Relaxed structures: Ibam SiS2(100) on I-42d CuGaS2(103)

2 cells of SiS2(100) on 2 of CuGaS2(103), with [001] along [010]; the film is strained by +0.3% and −4.0% in the plane and −0.1% along its normal. The learned potential PET-MAD placed the film on the substrate, for up to three pairs of terminations. DFT then relaxed up to 6 Å on each side of the interface, with the rest of the substrate held and the rest of the film rigid, and the same atoms of each slab alone.

The interface (32 Cu, 32 Ga, 120 S and 28 Si atoms), relaxed in r2SCAN+rVV10:
212
Lattice="5.3055 0 0 0 19.0472 0 0 0 57.6" pbc="T T F"
S 3.842 0.803 6.939
S 1.189 10.327 6.939
S 1.322 6.67 7.758
S 3.975 16.194 7.758
Ga 2.185 8.774 7.953
Ga 4.838 18.298 7.953
S 1.344 3.039 8.664
S 3.997 12.563 8.664
Cu 2.83 1.152 8.905
Ga 2.302 5.022 8.86
Cu 0.177 10.675 8.905
Ga 4.955 14.546 8.86
S 3.956 8.917 9.39
S 1.304 18.44 9.39
Cu 0.097 7.101 9.664
Cu 2.75 16.625 9.664
S 4.076 5.278 10.184
S 1.424 14.801 10.184
Ga 0.002 3.321 10.464
Ga 2.654 12.845 10.464
S 3.947 1.549 10.871
S 1.295 11.072 10.871
Ga 2.679 9.28 11.242
Ga 0.026 18.803 11.242
S 1.323 7.458 11.584
S 3.976 16.982 11.584
Cu 2.633 5.607 11.937
Cu 5.286 15.131 11.937
S 1.314 3.783 12.321
S 3.967 13.306 12.321
Cu 2.653 1.97 12.695
Cu 0 11.493 12.695
S 1.326 0.145 13.061
S 3.979 9.669 13.061
Ga 0 7.84 13.424
Ga 2.653 17.364 13.424
S 3.977 6.013 13.788
S 1.324 15.537 13.788
Ga 0 4.187 14.153
Ga 2.653 13.71 14.153
S 3.979 2.358 14.516
S 1.326 11.881 14.516
Cu 0 0.533 14.881
Cu 2.653 10.057 14.881
S 1.329 8.23 15.245
S 3.982 17.754 15.245
Cu 2.653 6.403 15.61
Cu 0 15.927 15.61
S 1.326 4.579 15.975
S 3.979 14.102 15.975
Ga 2.653 2.75 16.338
Ga 0 12.274 16.338
S 1.324 0.923 16.703
S 3.977 10.447 16.703
Ga 0 8.62 17.067
Ga 2.653 18.144 17.067
S 3.979 6.791 17.43
S 1.326 16.315 17.43
Cu 0 4.967 17.795
Cu 2.653 14.49 17.795
S 3.982 3.14 18.16
S 1.329 12.664 18.16
Cu 0 1.313 18.524
Cu 2.653 10.837 18.524
S 1.326 9.012 18.89
S 3.979 18.536 18.89
Ga 2.653 7.183 19.253
Ga 0 16.707 19.253
S 1.324 5.357 19.617
S 3.977 14.88 19.617
Ga 2.653 3.53 19.981
Ga 0 13.054 19.981
S 1.326 1.701 20.344
S 3.979 11.225 20.344
Cu 0 9.4 20.71
Cu 2.653 18.924 20.71
S 3.982 7.573 21.074
S 1.329 17.097 21.074
Cu 0 5.747 21.438
Cu 2.653 15.27 21.438
S 3.979 3.922 21.804
S 1.326 13.446 21.804
Ga 0 2.093 22.167
Ga 2.653 11.617 22.167
S 3.977 0.267 22.531
S 1.324 9.79 22.531
Ga 2.653 7.963 22.895
Ga 0 17.487 22.895
S 1.326 6.135 23.258
S 3.979 15.658 23.258
Cu 2.653 4.31 23.624
Cu 0 13.834 23.624
S 1.329 2.483 23.988
S 3.982 12.007 23.988
Cu 2.653 0.657 24.352
Cu 0 10.18 24.352
S 3.978 8.348 24.712
S 1.324 17.876 24.724
Ga 5.299 6.503 25.059
Ga 2.657 16.038 25.055
S 3.962 4.698 25.465
S 1.313 14.236 25.465
Ga 0.018 2.872 25.831
Ga 2.678 12.419 25.823
S 3.951 1.072 26.177
S 1.311 10.613 26.159
Cu 2.566 8.747 26.467
Cu 5.264 18.299 26.529
S 1.306 6.889 26.915
S 3.999 16.41 26.898
Cu 2.777 5.087 27.409
Cu 0.175 14.639 27.447
S 1.325 3.29 27.663
S 3.994 12.834 27.65
Ga 2.734 1.495 28.103
Ga 0.077 11.018 28.057
S 3.96 9.174 28.232
Ga 2.266 16.599 28.319
S 1.345 18.657 28.316
Ga 4.901 7.124 28.371
Cu 4.868 3.65 29.012
Cu 2.253 13.033 29.05
S 3.807 5.556 29.387
S 1.284 15.017 29.41
Cu 5.045 0.065 29.758
Cu 2.696 10.039 29.785
S 3.858 1.894 29.977
S 1.039 11.412 30.026
S 4.392 17.164 30.893
S 0.908 7.397 31.043
S 1.686 0.254 31.937
S 3.554 9.684 31.917
Si 4.854 8.095 32.512
Si 0.43 17.687 32.495
Si 3.061 17.782 32.455
Si 2.195 8.175 32.554
S 1.803 16.17 33.003
S 3.486 6.646 33.21
S 0.835 8.816 34.025
S 4.398 18.252 34.021
S 3.13 2.497 34.133
S 2.239 12.034 34.118
S 0.494 4.754 34.281
S 4.872 14.295 34.28
Si 1.795 3.526 35.403
Si 4.438 3.574 35.393
Si 0.927 13.105 35.381
Si 3.572 13.059 35.393
S 0.438 2.324 36.503
S 4.929 11.851 36.488
S 3.099 4.627 36.658
S 2.265 14.154 36.65
S 0.029 7.118 37.093
S 2.681 9.417 37.089
S 0.029 16.642 37.093
S 2.681 18.94 37.089
Si 1.356 8.268 38.275
Si 4.009 8.271 38.275
Si 1.356 17.791 38.275
Si 4.009 17.794 38.275
S 2.683 7.122 39.461
S 0.03 9.419 39.459
S 2.683 16.645 39.461
S 0.03 18.942 39.459
S 2.682 2.357 39.878
S 0.028 4.655 39.875
S 2.682 11.88 39.878
S 0.028 14.178 39.875
Si 1.356 3.509 41.061
Si 4.008 3.506 41.061
Si 1.356 13.033 41.061
Si 4.008 13.03 41.061
S 0.03 2.36 42.247
S 2.683 4.657 42.245
S 0.03 11.883 42.247
S 2.683 14.181 42.245
S 0.029 7.118 42.664
S 2.681 9.417 42.661
S 0.029 16.642 42.664
S 2.681 18.94 42.661
Si 1.356 8.268 43.847
Si 4.009 8.271 43.847
Si 1.356 17.791 43.847
Si 4.009 17.794 43.847
S 2.683 7.122 45.033
S 0.03 9.419 45.03
S 2.683 16.645 45.033
S 0.03 18.942 45.03
S 2.684 2.347 45.437
S 0.03 4.65 45.431
S 2.684 11.87 45.437
S 0.03 14.174 45.431
Si 1.358 3.502 46.617
Si 4.011 3.5 46.618
Si 1.358 13.025 46.617
Si 4.011 13.024 46.618
S 0.032 2.36 47.811
S 2.685 4.644 47.807
S 0.032 11.884 47.811
S 2.685 14.168 47.807
S 0.03 7.099 48.317
S 2.682 9.429 48.314
S 0.03 16.623 48.317
S 2.682 18.953 48.314
Si 1.356 8.265 49.484
Si 4.009 8.266 49.484
Si 1.356 17.789 49.484
Si 4.009 17.789 49.484
S 2.683 7.103 50.66
S 0.03 9.426 50.663
S 2.683 16.626 50.66
S 0.03 18.949 50.663

The strained slab of Ibam SiS2(100) alone (56 S and 28 Si atoms), relaxed in r2SCAN+rVV10:
84
Lattice="5.3055 0 0 0 19.0472 0 0 0 33.6" pbc="T T F"
S 0.023 7.13 7.201
S 2.676 9.439 7.204
S 0.023 16.653 7.206
S 2.676 18.962 7.208
Si 1.35 8.284 8.381
Si 4.003 8.284 8.381
Si 1.35 17.807 8.386
Si 4.003 17.807 8.386
S 2.676 7.118 9.554
S 0.024 9.447 9.556
S 2.676 16.641 9.559
S 0.024 18.97 9.561
S 2.676 2.384 10.053
S 0.023 4.669 10.056
S 2.676 11.912 10.051
S 0.024 14.198 10.055
Si 1.35 3.525 11.247
Si 4.002 3.525 11.247
Si 1.35 13.053 11.245
Si 4.003 13.053 11.245
S 0.023 2.37 12.43
S 2.676 4.675 12.434
S 0.024 11.899 12.428
S 2.676 14.204 12.432
S 0.024 7.14 12.828
S 2.676 9.438 12.825
S 0.024 16.663 12.828
S 2.676 18.962 12.825
Si 1.351 8.289 14.011
Si 4.004 8.292 14.011
Si 1.351 17.813 14.011
Si 4.004 17.816 14.011
S 2.678 7.143 15.197
S 0.025 9.44 15.195
S 2.678 16.666 15.197
S 0.025 18.964 15.195
S 2.677 2.378 15.614
S 0.023 4.676 15.611
S 2.677 11.902 15.614
S 0.023 14.2 15.611
Si 1.351 3.53 16.797
Si 4.003 3.527 16.797
Si 1.351 13.054 16.797
Si 4.003 13.051 16.797
S 0.025 2.381 17.983
S 2.678 4.678 17.98
S 0.025 11.905 17.983
S 2.678 14.202 17.98
S 0.024 7.14 18.4
S 2.676 9.438 18.396
S 0.024 16.663 18.4
S 2.676 18.962 18.396
Si 1.351 8.289 19.583
Si 4.004 8.292 19.582
Si 1.351 17.813 19.583
Si 4.004 17.816 19.582
S 2.678 7.143 20.769
S 0.025 9.44 20.766
S 2.678 16.666 20.769
S 0.025 18.964 20.766
S 2.679 2.368 21.173
S 0.025 4.671 21.167
S 2.679 11.892 21.173
S 0.025 14.195 21.167
Si 1.353 3.523 22.353
Si 4.006 3.522 22.353
Si 1.353 13.047 22.353
Si 4.006 13.045 22.353
S 0.027 2.381 23.547
S 2.68 4.666 23.543
S 0.027 11.905 23.547
S 2.68 14.189 23.543
S 2.677 9.451 24.049
S 2.677 18.974 24.049
S 0.025 7.12 24.053
S 0.025 16.644 24.053
Si 1.351 8.287 25.22
Si 4.004 8.287 25.22
Si 1.351 17.81 25.22
Si 4.004 17.811 25.22
S 2.678 7.124 26.396
S 0.025 9.447 26.398
S 2.678 16.647 26.396
S 0.025 18.971 26.398

The interface (32 Cu, 32 Ga, 120 S and 28 Si atoms), relaxed in r2SCAN+rVV10:
212
Lattice="5.3055 0 0 0 19.0472 0 0 0 57.6" pbc="T T F"
S 3.676 8.848 7.054
S 1.023 18.371 7.054
Cu 2.532 0.661 7.681
S 3.888 5.256 7.672
Cu 5.185 10.185 7.681
S 1.235 14.78 7.672
Cu 4.878 7.234 8.074
Cu 2.226 16.758 8.074
S 4.034 1.616 8.84
Ga 4.896 3.707 8.758
S 1.381 11.139 8.84
Ga 2.243 13.23 8.758
Ga 2.722 9.225 9.03
Ga 0.069 18.748 9.03
S 1.332 7.414 9.462
S 3.985 16.937 9.462
Cu 2.847 5.596 9.667
Cu 0.194 15.12 9.667
S 1.325 3.845 10.198
S 3.978 13.369 10.198
Cu 2.58 1.969 10.599
Cu 5.233 11.492 10.599
S 1.306 0.111 10.947
S 3.959 9.635 10.947
Ga 0.02 7.828 11.284
Ga 2.673 17.352 11.284
S 3.961 6.007 11.646
S 1.308 15.53 11.646
Ga 0.003 4.203 12.051
Ga 2.655 13.726 12.051
S 3.979 2.358 12.394
S 1.326 11.881 12.394
Cu 0 0.533 12.76
Cu 2.653 10.057 12.76
S 1.329 8.23 13.124
S 3.982 17.754 13.124
Cu 2.653 6.403 13.488
Cu 0 15.927 13.488
S 1.326 4.579 13.854
S 3.979 14.102 13.854
Ga 2.653 2.75 14.217
Ga 0 12.274 14.217
S 1.324 0.923 14.581
S 3.977 10.447 14.581
Ga 0 8.62 14.945
Ga 2.653 18.144 14.945
S 3.979 6.791 15.308
S 1.326 16.315 15.308
Cu 0 4.967 15.674
Cu 2.653 14.49 15.674
S 3.982 3.14 16.038
S 1.329 12.664 16.038
Cu 0 1.313 16.403
Cu 2.653 10.837 16.403
S 1.326 9.012 16.768
S 3.979 18.536 16.768
Ga 2.653 7.183 17.131
Ga 0 16.707 17.131
S 1.324 5.357 17.495
S 3.977 14.88 17.495
Ga 2.653 3.53 17.86
Ga 0 13.054 17.86
S 1.326 1.701 18.223
S 3.979 11.225 18.223
Cu 0 9.4 18.588
Cu 2.653 18.924 18.588
S 3.982 7.573 18.952
S 1.329 17.097 18.952
Cu 0 5.747 19.317
Cu 2.653 15.27 19.317
S 3.979 3.922 19.682
S 1.326 13.446 19.682
Ga 0 2.093 20.045
Ga 2.653 11.617 20.045
S 3.977 0.267 20.41
S 1.324 9.79 20.41
Ga 2.653 7.963 20.774
Ga 0 17.487 20.774
S 1.326 6.135 21.137
S 3.979 15.658 21.137
Cu 2.653 4.31 21.502
Cu 0 13.834 21.502
S 1.329 2.483 21.867
S 3.982 12.007 21.867
Cu 2.653 0.657 22.231
Cu 0 10.18 22.231
S 3.979 8.356 22.597
S 1.326 17.879 22.597
Ga 0 6.527 22.96
Ga 2.653 16.05 22.96
S 3.977 4.7 23.324
S 1.324 14.224 23.324
Ga 0 2.873 23.688
Ga 2.653 12.397 23.688
S 3.979 1.045 24.051
S 1.326 10.568 24.051
Cu 2.654 8.74 24.419
Cu 0.015 18.275 24.427
S 1.315 6.923 24.783
S 3.986 16.451 24.776
Cu 2.64 5.091 25.146
Cu 5.299 14.614 25.152
S 1.315 3.257 25.528
S 3.971 12.781 25.532
Ga 2.672 1.435 25.871
Ga 0.016 10.956 25.868
S 3.941 9.164 26.256
S 1.304 18.683 26.266
Ga 5.303 7.371 26.61
Ga 2.694 16.911 26.617
S 4.022 5.462 26.935
S 1.433 14.974 26.898
Cu 5.299 3.608 27.388
Cu 2.694 13.13 27.438
S 3.945 1.792 27.735
S 1.282 11.326 27.737
Cu 2.796 9.51 28.223
Cu 0.185 0.001 28.262
S 1.304 7.715 28.422
Ga 5.114 15.293 28.38
S 4.021 17.223 28.43
Ga 2.417 5.796 28.46
Ga 2.18 2.007 29.156
Ga 4.817 11.508 29.154
S 1.232 4.069 29.257
S 3.969 13.612 29.289
S 1.212 0.447 30.213
S 3.722 10.022 30.203
S 1.443 15.588 30.756
S 3.502 5.941 30.888
S 0.886 8.248 31.741
S 4.104 17.787 31.769
Si 0.137 16.245 32.306
Si 2.814 16.206 32.286
Si 2.136 6.666 32.377
Si 4.833 6.776 32.358
S 4.151 14.668 32.855
S 0.765 5.196 33.015
S 1.494 16.745 33.838
S 3.469 7.321 33.868
S 0.257 0.948 34.048
S 4.668 10.586 33.955
S 2.935 3.204 34.137
S 1.983 12.833 34.226
Si 4.233 2.006 35.294
Si 1.568 2.054 35.277
Si 0.689 11.546 35.285
Si 3.353 11.598 35.262
S 2.054 10.295 36.32
S 2.872 0.836 36.424
S 0.232 3.146 36.515
S 4.685 12.594 36.58
S 2.478 5.622 36.966
S 5.129 7.921 36.963
S 2.478 15.146 36.966
S 5.129 17.444 36.963
Si 1.152 6.774 38.149
Si 3.804 6.772 38.149
Si 1.152 16.298 38.149
Si 3.804 16.295 38.149
S 5.131 5.625 39.335
S 2.478 7.923 39.333
S 5.131 15.149 39.335
S 2.478 17.446 39.333
S 2.476 3.159 39.749
S 2.476 12.682 39.749
S 5.13 0.86 39.752
S 5.13 10.384 39.752
Si 1.151 2.01 40.935
Si 3.804 2.013 40.935
Si 1.151 11.534 40.935
Si 3.804 11.536 40.935
S 2.478 0.864 42.121
S 5.131 3.161 42.118
S 2.478 10.387 42.121
S 5.131 12.684 42.118
S 2.478 5.622 42.538
S 5.129 7.921 42.534
S 2.478 15.146 42.538
S 5.129 17.444 42.534
Si 1.152 6.774 43.72
Si 3.804 6.772 43.721
Si 1.152 16.298 43.72
Si 3.804 16.295 43.721
S 5.131 5.625 44.907
S 2.478 7.923 44.904
S 5.131 15.149 44.907
S 2.478 17.446 44.904
S 5.133 0.851 45.311
S 2.479 3.154 45.305
S 5.133 10.374 45.311
S 2.479 12.678 45.305
Si 1.154 2.004 46.491
Si 3.806 2.006 46.491
Si 1.154 11.528 46.491
Si 3.806 11.529 46.491
S 2.48 0.864 47.685
S 5.133 3.148 47.681
S 2.48 10.388 47.685
S 5.133 12.672 47.681
S 2.479 5.603 48.191
S 5.131 7.933 48.187
S 2.479 15.127 48.191
S 5.131 17.457 48.187
Si 1.152 6.77 49.358
Si 3.804 6.769 49.358
Si 1.152 16.293 49.358
Si 3.804 16.293 49.358
S 5.131 5.606 50.534
S 2.478 7.93 50.536
S 5.131 15.13 50.534
S 2.478 17.453 50.536
